Relaxed surfaces of PbF3 (Pmn21)

Miller indices refer to the conventional cell with roughly a = 7.2 Å, b = 6.3 Å, c = 5.0 Å. A slab's termination, or an adsorbate's site, needn't be the most stable one. Unless it was free, the lattice is the bulk crystal's, which may come from another functional.

A (100) slab (24 F and 8 Pb atoms), relaxed in r2SCAN+rVV10:
32
Lattice="5.0005 0 0 0 6.2696 0 0 0 27.9189" pbc="T T F"
F 3.468 0.273 7.414
F 4.284 3.984 7.385
F 0.649 1.126 8.477
Pb 2.736 2.357 8.517
F 1.621 4.621 8.589
Pb 4.745 5.524 8.719
F 3.356 0.361 10.008
F 4.179 3.879 9.961
F 1.744 2.251 10.826
F 0.816 5.897 10.806
Pb 2.297 0.636 12.096
F 4.124 1.621 12.227
Pb 0.217 3.857 12.228
F 3.006 4.961 12.182
F 1.794 2.256 13.411
F 0.891 5.993 13.413
F 3.391 0.277 14.506
F 4.294 4.014 14.508
F 0.506 1.308 15.737
Pb 2.717 2.413 15.691
F 1.623 4.649 15.692
Pb 4.797 5.634 15.823
F 3.317 0.373 17.113
F 4.244 4.019 17.093
F 0.856 5.909 17.911
F 1.679 2.391 17.958
Pb 2.244 0.746 19.2
F 4.121 1.648 19.33
Pb 0.236 3.912 19.402
F 3.149 5.143 19.442
F 1.784 2.285 20.534
F 0.968 5.996 20.505

A (210) slab (48 F and 16 Pb atoms), relaxed in r2SCAN+rVV10:
64
Lattice="5.0005 0 0 0 14.4928 0 0 0 26.4268" pbc="T T F"
F 1.049 1.826 7.364
F 1.455 8.222 7.538
F 3.664 9.728 7.53
Pb 0.285 14.076 7.484
F 3.321 0.825 7.922
F 1.979 12.651 7.941
F 4.316 6.432 8.421
F 1.737 4.153 8.57
Pb 4.798 8.425 8.628
Pb 2.277 2.208 9.048
F 4.149 3.094 9.379
F 0.39 10.287 9.439
F 4.298 13.137 9.437
F 0.899 0.604 9.576
Pb 2.64 11.18 9.581
F 3.219 8.555 10.02
Pb 0.194 5.061 10.299
F 0.804 7.582 10.408
F 3.328 0.858 10.697
F 1.707 3.046 10.902
F 1.591 12.919 10.946
F 2.963 6.08 11.015
Pb 4.786 13.858 11.41
F 4.146 11.864 11.649
F 1.772 9.75 11.737
Pb 2.334 7.732 12.083
F 0.458 1.09 12.299
F 4.261 4.121 12.457
F 4.169 8.619 12.539
F 0.82 6.288 12.654
Pb 2.736 2.094 12.946
F 3.272 14.071 12.972
Pb 0.235 10.577 13.481
F 0.771 13.093 13.455
F 3.32 6.383 13.772
F 1.668 4.052 13.888
F 1.761 8.55 13.97
F 2.958 11.581 14.128
Pb 4.835 4.939 14.344
F 4.273 2.921 14.69
F 1.645 0.807 14.778
Pb 2.285 13.305 15.017
F 0.463 6.591 15.411
F 4.208 9.625 15.525
F 4.091 14.244 15.481
F 0.827 11.812 15.729
F 3.305 5.089 16.018
Pb 2.695 7.61 16.128
F 0.719 4.116 16.407
Pb 0.14 1.491 16.845
F 3.399 12.066 16.851
F 2.89 2.384 16.988
F 1.649 9.577 17.048
F 1.798 14.027 16.989
Pb 4.777 10.463 17.378
Pb 2.297 4.246 17.799
F 4.237 8.517 17.857
F 1.816 6.239 18.005
F 4.479 0.02 18.486
F 0.82 11.846 18.505
F 1.164 2.943 18.897
F 3.955 4.449 18.889
Pb 2.786 13.087 18.943
F 3.549 10.845 19.063

A (100) slab (36 F and 12 Pb atoms), relaxed in r2SCAN+rVV10 with the first 20 atoms held:
48
Lattice="5.0005 0 0 0 6.2696 0 0 0 35.1859" pbc="T T F"
F 1.767 2.252 13.434
F 0.914 5.943 13.442
F 3.414 0.326 14.477
F 4.267 4.017 14.485
F 0.561 1.239 15.776
Pb 2.686 2.383 15.776
F 1.588 4.671 15.776
Pb 4.765 5.612 15.776
F 3.414 0.326 17.075
F 4.267 4.017 17.067
F 1.767 2.252 18.118
F 0.914 5.943 18.11
Pb 2.265 0.658 19.41
F 4.088 1.598 19.41
Pb 0.185 3.886 19.41
F 3.062 5.031 19.41
F 1.767 2.252 20.701
F 0.914 5.943 20.709
F 3.414 0.326 21.744
F 4.267 4.017 21.752
F 3.472 0.306 7.407
F 4.278 4.013 7.382
F 0.65 1.153 8.486
Pb 2.74 2.375 8.526
F 1.62 4.651 8.594
Pb 4.743 5.549 8.715
F 3.366 0.378 10.003
F 4.189 3.897 9.953
F 1.76 2.259 10.842
F 0.826 5.921 10.828
Pb 2.299 0.643 12.123
F 4.127 1.629 12.224
Pb 0.225 3.851 12.212
F 3.026 4.977 12.174
F 0.526 1.293 23.012
Pb 2.725 2.418 22.974
F 1.626 4.64 22.962
Pb 4.799 5.627 23.063
F 4.26 4.011 24.344
F 3.326 0.349 24.358
F 1.689 2.373 25.232
F 0.866 5.891 25.183
Pb 2.243 0.72 26.471
F 4.12 1.619 26.591
Pb 0.24 3.894 26.66
F 3.15 5.117 26.7
F 1.778 2.257 27.804
F 0.972 5.963 27.779
